Relaxed surfaces of Cs3Ga13As10 (Pm-3)

Miller indices refer to the conventional cell with roughly a = 10.7 Å. A slab's termination, or an adsorbate's site, needn't be the most stable one. Unless it was free, the lattice is the bulk crystal's, which may come from another functional.

A (110) slab (40 As, 12 Cs and 52 Ga atoms), relaxed in r2SCAN+rVV10:
104
Lattice="10.7922 0 0 0 15.2625 0 0 0 31.6425" pbc="T T F"
As 3.467 12.58 7.981
As 7.325 12.58 7.981
Ga 2.32 10.598 8.682
Ga 8.472 10.598 8.682
As 3.378 8.553 9.082
As 7.414 8.553 9.082
Ga 2.217 13.825 9.538
Ga 8.576 13.825 9.538
Ga 5.396 12.091 9.563
Cs 0 1.986 9.689
Cs 5.396 5.793 9.747
As 0 10.794 9.691
As 1.246 5.385 10.229
As 9.546 5.385 10.229
Ga 5.396 9.653 10.17
Ga 0 13.216 10.327
Ga 4.086 2.402 10.62
Ga 6.706 2.402 10.62
Ga 2.026 7.661 10.933
Ga 8.767 7.661 10.933
As 3.431 0.046 11.072
As 7.361 0.046 11.072
As 0 9.058 11.432
Ga 5.396 13.809 11.444
Ga 2.564 3.997 11.84
Ga 8.228 3.997 11.84
Cs 2.802 11.293 12.201
Cs 7.99 11.293 12.201
Ga 5.396 9.059 12.631
As 0 13.814 12.749
Ga 1.972 0.025 13.045
Ga 8.821 0.025 13.045
As 3.394 7.639 13.002
As 7.398 7.639 13.002
As 1.252 2.363 13.397
As 9.541 2.363 13.397
Ga 4.135 5.316 13.37
Ga 6.657 5.316 13.37
Cs 0 5.835 13.786
Ga 5.396 13.304 13.906
Cs 5.396 1.996 14.007
Ga 0 9.499 13.982
Ga 5.396 10.83 14.495
As 0 12.028 14.482
Ga 2.108 8.536 14.939
Ga 8.684 8.536 14.939
As 3.263 14.366 14.954
As 7.529 14.366 14.954
Ga 1.988 2.838 15.73
Ga 8.804 2.838 15.73
As 3.405 4.826 15.707
As 7.388 4.826 15.707
As 3.405 10.437 15.935
As 7.388 10.437 15.935
Ga 1.988 12.425 15.912
Ga 8.804 12.425 15.912
As 3.263 0.897 16.688
As 7.529 0.897 16.688
Ga 2.108 6.726 16.703
Ga 8.684 6.726 16.703
Ga 5.396 4.433 17.147
As 0 3.234 17.16
Cs 5.396 13.266 17.636
Ga 5.396 1.958 17.736
Ga 0 5.764 17.661
Cs 0 9.427 17.857
As 1.252 12.899 18.246
As 9.541 12.899 18.246
Ga 4.135 9.947 18.272
Ga 6.657 9.947 18.272
As 3.394 7.624 18.64
As 7.398 7.624 18.64
Ga 1.972 15.237 18.597
Ga 8.821 15.237 18.597
As 0 1.448 18.893
Ga 5.396 6.204 19.012
Cs 2.802 3.969 19.441
Cs 7.99 3.969 19.441
Ga 2.564 11.265 19.803
Ga 8.228 11.265 19.803
Ga 5.396 1.453 20.198
As 0 6.204 20.21
As 3.431 15.217 20.571
As 7.361 15.217 20.571
Ga 2.026 7.601 20.71
Ga 8.767 7.601 20.71
Ga 4.086 12.86 21.022
Ga 6.706 12.86 21.022
Ga 0 2.046 21.316
As 1.246 9.878 21.413
As 9.546 9.878 21.413
Ga 5.396 5.609 21.472
Cs 5.396 9.469 21.896
As 0 4.469 21.951
Cs 0 13.276 21.954
Ga 2.217 1.438 22.104
Ga 8.576 1.438 22.104
Ga 5.396 3.172 22.079
As 3.378 6.71 22.56
As 7.414 6.71 22.56
Ga 2.32 4.664 22.96
Ga 8.472 4.664 22.96
As 3.467 2.682 23.661
As 7.325 2.682 23.661

A (211) slab (60 As, 18 Cs and 78 Ga atoms), relaxed in r2SCAN+rVV10:
156
Lattice="15.2625 0 0 0 18.6927 0 0 0 30.2247" pbc="T T F"
As 5.188 15.03 8.14
As 7.785 18.449 8.269
Cs 11.452 17.169 8.407
Ga 7.132 16.201 8.76
Ga 3.998 17.036 8.832
Ga 5.561 0.371 9.054
As 4.584 11.19 9.236
Cs 1.922 1.478 9.328
As 15.225 16.876 9.383
Ga 10.75 2.108 9.605
As 0.87 4.963 9.644
Cs 13.314 11.022 9.575
Ga 13.189 1.559 9.794
As 4.755 4.272 9.916
As 10.385 4.435 9.986
Ga 2.322 10.952 9.978
Ga 4.811 13.548 10.071
Ga 14.7 14.669 10.069
As 6.367 9.787 10.181
Ga 8.963 0.452 10.346
Ga 15.235 7.041 10.371
Ga 2.186 16.738 10.524
As 12.896 7.486 10.572
Ga 10.329 13.553 10.608
As 14.354 3.645 10.75
Ga 0.991 12.882 10.716
As 8.423 15.139 10.685
Ga 5.305 2.086 10.904
Ga 6.514 5.624 10.863
As 9.95 11.256 10.895
Ga 13.85 18.17 11.015
As 1.5 8.806 11.091
Ga 2.846 5.052 11.213
Ga 12.39 5.102 11.227
As 12.474 14.498 11.205
As 2.815 14.413 11.284
Cs 9.421 7.826 11.483
Ga 8.572 4.283 11.667
Ga 5.768 7.888 11.695
Ga 7.615 11.276 11.743
As 6.717 13.622 11.718
As 7.626 1.98 11.785
Ga 9.525 17.17 11.797
As 3.295 7.372 12.042
Cs 5.57 17.11 12.01
Ga 11.981 16.782 12.064
As 12.921 8.898 12.616
Ga 2.265 18.239 12.599
Ga 3.786 1.538 12.837
As 15.209 0.335 12.913
Ga 15.249 2.79 12.891
Ga 0.014 9.671 12.905
Ga 11.371 11.014 12.947
As 0.019 12.119 12.863
Cs 11.421 1.495 13.019
Cs 4.013 10.86 13.022
As 2.319 3.613 13.199
Ga 12.942 12.964 13.169
As 12.05 5.066 13.702
Ga 3.218 14.419 13.72
Ga 9.504 4.726 13.962
Ga 5.675 13.99 14.049
Ga 7.616 1.157 14.09
Cs 5.76 4.695 14.073
Ga 6.757 8.176 14.051
As 7.634 10.496 14.094
Cs 9.507 13.964 14.148
As 8.503 17.528 14.142
Ga 2.87 7.368 14.493
Ga 12.444 7.385 14.521
As 2.767 16.742 14.543
As 12.432 16.732 14.508
Ga 1.422 12.934 14.747
As 13.824 3.599 14.758
As 5.281 1.18 14.955
Ga 9.956 10.502 14.969
Ga 8.552 6.73 15.118
As 0.927 8.84 15.052
Ga 14.342 18.194 15.107
As 6.704 16.084 15.173
As 2.35 5.051 15.27
Ga 12.937 14.421 15.256
As 9.07 2.631 15.467
Ga 6.209 11.989 15.478
As 4.864 8.182 15.681
As 10.462 8.192 15.716
Ga 10.45 17.538 15.704
Ga 4.762 17.556 15.731
Ga 0.015 5.074 16.135
As 14.39 7.396 16.083
Cs 13.386 10.959 16.076
As 15.259 14.428 16.131
Cs 1.871 1.536 16.151
Ga 1.957 10.934 16.175
Ga 0.874 16.747 16.174
Ga 13.39 1.505 16.262
As 10.844 1.165 16.522
Ga 4.414 10.505 16.505
As 5.312 2.618 17.026
Ga 9.952 11.959 17.056
Cs 11.472 4.736 17.206
Cs 3.618 14.063 17.203
Ga 7.645 3.441 17.334
As 7.685 5.896 17.311
Ga 11.523 13.91 17.278
Ga 7.617 15.253 17.319
Ga 3.846 4.693 17.388
As 7.612 12.804 17.362
Ga 5.366 6.685 17.625
As 9.972 16.026 17.609
Cs 2.061 7.813 18.215
Ga 10.913 8.142 18.161
As 4.336 17.552 18.183
As 0.006 4.251 18.44
Ga 13.368 7.754 18.428
As 0.914 11.302 18.507
Ga 0.017 13.648 18.482
Ga 1.863 17.036 18.529
Ga 14.322 1.948 18.558
Cs 13.473 17.097 18.742
As 4.817 10.51 18.94
Ga 10.504 1.129 18.998
Ga 4.785 1.179 19.012
As 10.42 10.425 19.02
As 6.131 16.117 19.134
Ga 9.044 6.753 19.21
Ga 2.326 4.145 19.32
As 12.944 13.668 19.329
Ga 1.117 0.607 19.361
As 8.54 2.586 19.475
As 14.471 9.785 19.539
Ga 6.64 12.042 19.509
Ga 12.565 11.37 19.616
Ga 5.446 8.186 19.701
As 9.998 17.437 19.652
Ga 13.931 5.778 19.879
Ga 7.659 17.883 19.853
As 1.265 15.137 20.043
As 12.509 1.796 20.238
Ga 8.193 10.255 20.155
Ga 2.82 11.376 20.154
Ga 5.31 13.972 20.247
As 2.877 1.959 20.309
Ga 9.705 4.672 20.431
As 6.762 1.268 20.58
Ga 12.143 4.123 20.619
Cs 9.579 13.901 20.65
As 7.669 8.047 20.841
Cs 5.709 4.752 20.897
As 3.047 13.734 20.989
Ga 2.07 5.86 21.17
Ga 3.633 7.888 21.392
Ga 0.499 8.723 21.464
Cs 11.442 7.755 21.818
As 15.109 6.475 21.956
As 2.443 9.894 22.085

A (201) slab (60 As, 18 Cs and 78 Ga atoms), relaxed in r2SCAN+rVV10:
156
Lattice="10.7922 0 0 0 24.1321 0 0 0 30.9328" pbc="T T F"
Cs 5.386 20.845 8.144
Cs 8.169 14.679 8.2
As 0.032 12.295 8.306
As 1.248 8.25 8.427
As 9.559 8.258 8.429
Ga 1.655 10.623 8.783
Ga 9.176 10.631 8.781
As 3.518 23.877 8.886
As 7.27 23.88 8.881
Cs 0.001 4.77 9.106
Ga 4.102 5.505 9.687
Ga 6.695 5.507 9.682
Ga 2.271 1.537 9.822
Ga 8.517 1.538 9.821
Ga 5.346 12.608 9.845
Ga 5.375 17.349 10.021
As 3.182 18.421 10.002
As 7.582 18.397 10.015
Ga 8.654 22.286 10.04
As 0.016 15.866 10.147
Ga 2.139 22.283 10.05
As 7.33 11.191 10.249
As 3.442 11.164 10.31
Ga 2.557 7.361 10.381
Ga 8.241 7.367 10.374
Ga 10.79 1.298 10.592
Ga 0.015 13.39 10.641
Ga 5.346 14.965 10.623
Ga 5.396 23.942 10.582
As 3.488 3.376 10.884
As 7.303 3.379 10.884
As 10.79 22.933 11.011
As 3.284 20.524 11.344
As 7.507 20.524 11.331
Ga 4.157 9.041 11.382
Ga 6.64 9.056 11.361
Ga 1.911 16.719 11.411
Ga 8.904 16.715 11.432
Ga 5.396 2.069 11.798
Cs 0.004 9.724 11.83
Ga 2.117 12.698 11.811
Ga 8.663 12.703 11.784
Ga 5.396 21.845 11.958
As 3.388 14.841 12.085
As 7.371 14.843 12.051
As 1.243 6.304 12.365
As 9.549 6.305 12.362
As -0.001 2.471 12.731
Ga 1.927 3.947 12.724
Ga 8.865 3.949 12.722
Cs 5.398 6.104 13.114
Cs 5.395 18.27 13.287
Cs 2.682 0.013 13.358
Cs 8.11 0.015 13.359
Ga 1.943 20.258 13.478
Ga 8.847 20.262 13.468
As 0 21.764 13.532
As 1.248 17.88 13.57
As 9.548 17.885 13.575
As 7.348 9.367 13.749
As 3.442 9.361 13.763
Ga 2.18 11.516 14.047
Ga 8.609 11.521 14.029
Cs 10.788 14.489 14.088
Ga 5.394 2.395 14.302
Ga 1.936 7.539 14.432
Ga 8.854 7.544 14.425
Ga 4.114 15.065 14.433
Ga 6.677 15.061 14.422
Ga 5.395 22.085 14.475
As 3.182 3.692 14.92
As 7.609 3.695 14.917
Ga 10.787 10.956 15.115
Ga 5.399 9.409 15.276
As 3.448 20.821 15.336
As 7.343 20.821 15.327
As 0.002 1.144 15.396
As 10.79 8.508 15.537
Ga 2.707 16.895 15.471
Ga 8.085 16.89 15.462
As 3.449 12.964 15.606
As 7.344 12.964 15.597
Ga 5.393 0.244 15.657
Ga 0.005 22.829 15.818
As 3.183 5.958 16.016
As 7.61 5.96 16.012
Ga 1.938 2.109 16.508
Ga 8.857 2.114 16.501
Ga 5.398 11.7 16.458
Ga 4.116 18.724 16.511
Ga 6.678 18.72 16.5
Ga 5.398 7.257 16.63
Cs 0.004 19.296 16.845
Ga 2.183 22.264 16.904
Ga 8.612 22.269 16.886
As 3.444 0.286 17.184
As 7.35 0.292 17.17
As 0 12.021 17.401
As 1.245 15.9 17.358
As 9.544 15.905 17.362
Ga 1.945 13.523 17.465
Ga 8.849 13.527 17.454
Cs 2.682 9.638 17.573
Cs 8.11 9.639 17.575
Cs 5.398 15.515 17.646
Cs 5.395 3.549 17.819
Ga 1.927 5.704 18.211
Ga 8.866 5.705 18.208
As 0.001 7.182 18.202
As 1.243 3.348 18.571
As 9.549 3.349 18.568
As 7.404 18.944 18.847
As 3.421 18.942 18.882
Ga 5.396 11.94 18.975
Ga 5.396 7.583 19.134
Ga 2.13 21.082 19.148
Ga 8.676 21.087 19.122
Cs 10.788 24.061 19.103
Ga 1.889 17.07 19.501
Ga 8.881 17.066 19.522
Ga 4.152 0.597 19.572
Ga 6.635 0.612 19.55
As 3.285 13.261 19.602
As 7.509 13.261 19.589
As 0.002 10.852 19.921
As 3.489 6.274 20.049
As 7.304 6.277 20.049
Ga 0.002 8.355 20.341
Ga 5.446 18.82 20.31
Ga 10.777 20.395 20.292
Ga 5.396 9.843 20.351
Ga 2.551 2.286 20.559
Ga 8.235 2.292 20.552
As 7.35 22.621 20.623
As 3.462 22.594 20.684
As 10.776 17.919 20.786
Ga 2.139 11.499 20.893
Ga 8.653 11.502 20.883
As 3.21 15.388 20.918
As 7.61 15.364 20.931
Ga 5.417 16.436 20.911
Ga 2.276 8.114 21.112
Ga 8.521 8.116 21.111
Ga 5.446 21.177 21.088
Ga 6.69 4.148 21.246
Ga 4.097 4.146 21.251
Cs 10.791 4.883 21.827
As 7.274 9.908 22.047
As 3.523 9.905 22.052
Ga 1.616 23.154 22.151
Ga 9.137 23.162 22.15
As 1.233 1.395 22.504
As 9.545 1.403 22.505
As 10.76 21.49 22.626
Cs 2.623 19.106 22.733
Cs 5.406 12.94 22.789

A (100) slab (20 As, 6 Cs and 26 Ga atoms), relaxed in r2SCAN+rVV10 with the first 20 atoms held:
52
Lattice="10.7922 0 0 0 10.7922 0 0 0 25.9123" pbc="T T F"
Ga 2.097 5.396 11.05
Ga 8.695 5.396 11.05
Ga 2.745 0 12.326
Ga 8.048 0 12.326
Ga 4.12 2.097 12.326
Ga 6.673 2.097 12.326
Cs 0 2.739 12.326
Cs 0 8.053 12.326
Ga 4.12 8.695 12.326
Ga 6.673 8.695 12.326
Ga 2.097 5.396 13.603
Ga 8.695 5.396 13.603
As 3.409 3.409 14.313
As 7.383 3.409 14.313
As 3.409 7.383 14.313
As 7.383 7.383 14.313
As 1.26 0 14.435
As 9.532 0 14.435
Cs 5.396 0 14.983
Ga 0 5.396 14.978
As 0 3.431 7.951
As 0 7.361 7.951
Ga 1.693 2.175 9.04
Ga 9.099 2.175 9.04
Ga 1.693 8.617 9.04
Ga 9.099 8.617 9.04
Ga 5.396 4.194 9.257
Ga 5.396 6.598 9.257
Cs 5.396 0 9.503
Ga 0 5.396 9.603
As 1.268 0 10.182
As 9.524 0 10.182
As 3.399 3.336 10.296
As 7.393 3.336 10.296
As 3.399 7.457 10.296
As 7.393 7.457 10.296
Ga 5.396 4.145 15.638
Ga 5.396 6.647 15.638
Ga 1.938 2.017 15.782
Ga 8.854 2.017 15.782
Ga 1.938 8.775 15.782
Ga 8.854 8.775 15.782
As 0 3.369 16.464
As 0 7.423 16.464
Ga 5.396 2.252 17.297
Ga 5.396 8.54 17.297
As 3.235 1.242 17.789
As 7.557 1.242 17.789
As 3.235 9.55 17.789
As 7.557 9.55 17.789
Cs 2.615 5.396 17.9
Cs 8.178 5.396 17.9

A (210) slab (60 As, 18 Cs and 78 Ga atoms), relaxed in r2SCAN+rVV10:
156
Lattice="10.7922 0 0 0 24.1321 0 0 0 30.9328" pbc="T T F"
Cs 0.007 22.924 7.924
Cs 8.067 16.854 8.057
As 3.288 20.803 8.357
As 7.507 20.764 8.355
Ga 5.378 19.847 8.972
Ga 4.089 23.012 8.984
Ga 6.718 22.996 8.97
Cs 5.407 2.449 9.084
Ga 0.024 14.504 9.09
As 3.381 5.337 9.309
As 7.422 5.345 9.31
As 0.006 18.819 9.423
As 1.238 1.975 9.505
As 9.556 1.974 9.504
Ga 2.334 7.43 9.609
Ga 8.47 7.437 9.609
As 3.492 9.49 9.563
As 7.303 9.494 9.565
Ga 1.728 13.078 10.185
Ga 9.076 13.089 10.181
Ga 1.905 20.131 10.305
Ga 8.902 20.13 10.332
Ga 2.581 0.149 10.57
Ga 8.216 0.14 10.565
As 0.005 7.377 10.601
As 0.008 16.64 10.616
Ga 5.4 6.068 10.675
Ga 2.02 3.98 10.826
Ga 8.777 3.98 10.825
Ga 5.383 18.231 10.803
Ga 5.366 15.783 10.909
Ga 5.396 8.675 10.952
Ga 2.132 10.745 11.15
Ga 8.671 10.734 11.154
As 7.457 14.67 11.433
As 3.316 14.65 11.466
As 1.243 22.243 11.491
As 9.548 22.247 11.499
As 0.002 5.179 11.732
Ga 0.01 9.611 11.813
As 3.213 18.755 11.954
As 7.563 18.755 11.961
Ga 1.964 16.601 12.11
Ga 8.834 16.61 12.111
Cs 5.396 21.849 12.092
Ga 4.126 1.005 12.425
Ga 6.667 1.002 12.419
As 3.397 3.336 12.796
As 7.398 3.332 12.792
Cs 0.001 1.316 12.991
Ga 5.398 4.794 12.973
Cs 2.789 7.2 13.111
Cs 8.008 7.199 13.11
Cs 0.003 13.107 13.184
Ga 5.399 9.723 13.273
As 3.386 11.181 13.298
As 7.411 11.182 13.295
Ga 6.679 13.551 13.542
Ga 4.111 13.549 13.557
Ga 1.961 22.003 13.871
Ga 8.826 22.004 13.878
As 3.25 19.878 14.167
As 7.536 19.883 14.175
Ga 0.001 4.806 14.281
As 0 9.298 14.385
As 1.266 16.347 14.485
As 9.522 16.351 14.484
Cs 5.393 16.923 14.451
As 3.393 23.902 14.481
As 7.394 23.904 14.479
Ga 2.111 3.559 14.911
Ga 8.683 3.559 14.908
Ga 5.398 5.926 15.25
Ga 1.982 10.55 15.215
Ga 8.813 10.556 15.216
Ga 5.4 8.431 15.423
As 0 21.903 15.395
As 0 7.056 15.538
Ga 2.762 14.478 15.476
Ga 8.03 14.481 15.457
Ga 5.392 20.527 15.51
Ga 1.979 18.403 15.716
Ga 8.81 18.408 15.718
Ga 5.394 23.032 15.683
Ga 2.109 1.267 16.025
Ga 8.682 1.267 16.022
As 1.27 12.607 16.449
As 9.527 12.611 16.448
As 3.398 5.054 16.454
As 7.399 5.056 16.452
Cs 5.399 12.036 16.481
As 0 19.661 16.548
Ga -0.001 0.02 16.652
As 3.256 9.076 16.758
As 7.543 9.08 16.766
Ga 1.966 6.955 17.054
Ga 8.831 6.956 17.062
Ga 4.114 15.408 17.391
Ga 6.682 15.41 17.376
As 3.381 17.776 17.638
As 7.406 17.778 17.635
Cs 10.789 15.852 17.749
Ga 5.393 19.236 17.66
Cs 2.785 21.76 17.822
Cs 8.003 21.758 17.822
Cs 10.791 3.511 17.942
Ga 5.394 0.033 17.96
As 3.394 1.494 18.141
As 7.395 1.491 18.137
Ga 4.126 3.824 18.514
Ga 6.666 3.821 18.507
Cs 5.396 7.11 18.84
Ga 1.958 12.349 18.822
Ga 8.829 12.358 18.823
As 3.23 10.204 18.972
As 7.579 10.204 18.979
Ga 10.782 19.348 19.12
As 10.79 23.779 19.2
As 1.244 6.712 19.434
As 9.549 6.716 19.442
As 3.335 14.288 19.5
As 7.476 14.309 19.467
Ga 2.121 18.224 19.778
Ga 8.66 18.214 19.783
Ga 5.426 13.176 20.024
Ga 5.396 20.283 19.981
Ga 2.015 0.846 20.108
Ga 8.772 0.847 20.107
Ga 5.409 10.727 20.13
As 10.784 12.319 20.316
As 10.787 21.582 20.332
Ga 5.392 22.89 20.258
Ga 2.577 4.686 20.368
Ga 8.211 4.677 20.363
Ga 1.89 8.829 20.601
Ga 8.887 8.827 20.628
Ga 9.064 15.88 20.748
Ga 1.716 15.87 20.752
Ga 2.322 21.522 21.324
Ga 8.459 21.529 21.324
As 1.236 2.852 21.429
As 9.554 2.851 21.428
As 3.489 19.465 21.368
As 7.3 19.469 21.37
As 10.786 10.14 21.51
As 3.37 23.614 21.623
As 7.411 23.622 21.623
Cs 5.386 2.378 21.849
Ga 10.768 14.454 21.843
Ga 6.704 5.946 21.949
Ga 4.074 5.963 21.963
Ga 5.414 9.111 21.961
As 3.286 8.195 22.578
As 7.504 8.155 22.575
Cs 2.725 12.105 22.876
Cs 10.785 6.035 23.008

A (311) slab (80 As, 24 Cs and 104 Ga atoms), relaxed in r2SCAN+rVV10 with the first 90 atoms held:
208
Lattice="15.2625 0 0 7.6312 25.31 0 0 0 30.6956" pbc="T T F"
As 7.631 0.606 12.664
Ga 2.823 3.751 12.744
Ga 12.439 3.751 12.744
As 6.197 8.596 12.667
Ga 14.36 13.215 12.807
Ga 20.561 18.054 12.763
Ga 8.534 2.891 13.038
Ga 4.808 12.356 13.101
Ga 10.455 12.356 13.101
Ga 9.964 23.363 13.083
As 16.696 7.51 13.178
As 15.262 15.5 13.181
As 9.956 9.939 13.427
Ga 10.867 19.414 13.532
As 7.631 24.097 13.522
Ga 16.165 11.582 13.577
Cs 9.51 6.301 13.748
Cs 17.199 18.956 13.748
Ga 11.447 25.29 13.694
Cs 19.078 25.292 13.699
Ga 5.756 6.298 13.75
Ga 13.322 18.953 13.75
Ga 15.262 1.197 13.948
As 3.216 5.899 13.938
As 8.522 13.712 13.89
Ga 17.595 15.371 14.027
Ga 7.631 9.802 14.305
Ga 9.061 17.782 14.302
As 2.325 1.962 14.401
As 12.452 12.958 14.379
As 18.073 12.958 14.379
As 16.153 22.413 14.45
As 6.74 12.101 14.649
As 12.938 7.242 14.698
As 10.441 21.555 14.72
As 20.084 21.555 14.72
Ga 13.832 16.732 14.797
Ga 15.262 24.712 14.794
Ga 20.561 19.142 15.072
As 12.047 3.305 15.161
Ga 15.262 8.007 15.152
As 14.372 20.801 15.21
Ga 9.506 2.906 15.349
Ga 9.572 15.561 15.349
Cs 5.753 2.902 15.351
Cs 3.816 9.221 15.4
Ga 11.447 9.223 15.405
Cs 5.694 15.557 15.351
Ga 21.991 22.931 15.522
As 15.262 10.416 15.577
Ga 12.027 15.099 15.567
As 12.938 24.575 15.673
As 13.829 1.693 15.921
As 7.631 19.014 15.918
Ga 12.93 11.151 16.017
Ga 12.439 22.158 15.998
Ga 18.086 22.158 15.998
Ga 6.729 6.312 16.061
Ga 17.595 16.46 16.337
Ga 8.534 21.298 16.292
As 9.065 0.608 16.432
Ga 2.823 5.453 16.355
Ga 12.439 5.453 16.355
As 7.631 8.597 16.435
As 2.325 3.036 16.681
Ga 8.534 4.679 16.831
Ga 18.498 12.512 16.786
As 15.262 17.194 16.776
Ga 19.078 18.387 16.948
Ga 5.691 12.05 17.004
Cs 9.568 12.053 17.002
Cs 11.447 18.39 16.953
Cs 9.51 24.708 17.002
Ga 21.019 24.705 17.004
As 16.153 6.81 17.144
Ga 15.262 19.604 17.202
As 18.478 24.306 17.192
Ga 9.964 8.469 17.281
Ga 15.262 2.899 17.559
As 4.821 6.055 17.633
As 10.441 6.055 17.633
Ga 16.693 10.879 17.556
As 8.522 15.51 17.704
As 17.587 20.369 17.655
As 14.372 5.198 17.903
As 5.306 0.339 17.952
As 12.452 14.653 17.974
As 18.073 14.653 17.974
Ga 7.631 17.809 18.048
Ga 6.201 9.829 18.051
As 12.477 10.067 8.001
As 12.806 20.957 8.137
As 12.112 16.98 8.6
Cs 19.158 22.853 8.718
As 15.363 24.313 8.841
Ga 14.752 21.994 8.957
Ga 13.125 8.042 9.133
Ga 14.182 11.373 9.203
As 13.975 15.506 9.241
Ga 11.619 22.796 9.185
As 15.398 7.397 9.369
Ga 9.878 16.41 9.376
Ga 10.916 10.742 9.66
As 7.593 22.513 9.702
Ga 13.153 24.805 9.739
As 8.934 14.206 9.827
Ga 12.401 19.156 9.791
Ga 16.037 9.66 9.988
Ga 7.081 20.174 10.009
As 7.524 5.633 10.06
Cs 3.84 6.679 10.135
Cs 1.908 0.525 10.168
Cs 17.29 13.253 10.216
As 17.637 16.73 10.204
Ga 10.821 0.935 10.343
Ga 9.864 5.24 10.349
Ga 8.607 18.292 10.296
Ga 18.025 19.017 10.294
Ga 13.395 13.41 10.446
Ga 13.286 0.515 10.623
Ga 11.519 7.004 10.611
As 16.089 20.62 10.618
As 10.872 12.919 10.706
Ga 9.801 22.208 10.805
Ga 7.758 7.819 10.956
Ga 15.301 16.676 10.997
Ga 16.584 24.628 10.97
As 16.162 3.906 11.137
As 9.974 8.952 11.147
As 10.414 19.798 11.139
As 20.109 19.92 11.109
As 4.719 3.232 11.269
As 10.436 3.137 11.448
As 5.235 14.131 11.434
As 14.362 18.979 11.386
Ga 15.324 6.19 11.536
Ga 21.505 23.542 11.521
As 4.563 10.254 11.693
Ga 7.53 14.839 11.838
Ga 5.284 0.905 11.858
As 14.375 2.426 11.991
Ga 17.367 9.805 12.147
Ga 17.171 22.442 12.074
Ga 6.647 4.477 12.214
Cs 11.591 16.072 12.23
Ga 19.133 16.091 12.175
As 7.638 17.275 12.334
Ga 19.622 22.015 12.32
Cs 13.219 22.338 12.267
Cs 13.409 9.873 12.404
As 12.992 6.151 12.464
Ga 12.881 12.208 18.334
As 11.973 21.762 18.428
Ga 7.657 1.08 18.452
Cs 11.484 2.362 18.467
Cs 13.234 8.599 18.528
As 6.773 13.871 18.46
Ga 3.768 2.218 18.555
Ga 4.291 8.28 18.687
Ga 17.038 8.636 18.747
Ga 9.508 21.139 18.691
Ga 5.424 4.009 18.783
Ga 14.234 16.152 18.759
Cs 21.074 21.216 18.847
As 7.76 3.512 18.924
Ga 4.93 15.452 18.861
As 20.557 17.764 18.908
As 13.778 20.196 19.147
As 15.269 12.084 19.193
Ga 15.955 14.42 19.198
Ga 10.413 15.244 19.32
Ga 21.861 24.746 19.39
As 15.149 1.755 19.741
Ga 9.838 9.467 19.658
Ga 12.453 23.876 19.678
Ga 18.139 23.897 19.665
Ga 12.981 17.932 19.944
As 8.902 19.008 19.868
As 17.635 21.424 19.902
Ga 8.648 23.212 19.928
Ga 2.204 1.127 20.088
Ga 10.89 5.706 20.105
Ga 8.037 12.413 20.134
As 7.436 10.127 20.197
Ga 11.331 11.447 20.175
Ga 15.306 21.803 20.17
Ga 13.387 5.338 20.34
Cs 17.238 17.809 20.259
Cs 1.928 5.164 20.442
Cs 3.825 11.51 20.392
As 10.711 17.466 20.517
As 16.218 25.302 20.464
Ga 9.498 3.709 20.875
As 9.986 13.448 20.958
As 16.146 8.613 21.103
Ga 14.768 10.594 21.066
As 20.096 24.331 21.06
As 10.473 24.392 21.092
As 14.421 23.734 21.213
Ga 13.596 3.025 21.338
As 10.198 7.676 21.372
Ga 11.778 1.247 21.761
As 14.392 7.033 21.897
Ga 12.369 8.443 21.917
Cs 13.136 14.355 21.944
Cs 5.757 1.704 22.127
As 12.723 10.817 22.222
Ga 9.424 1.677 22.31
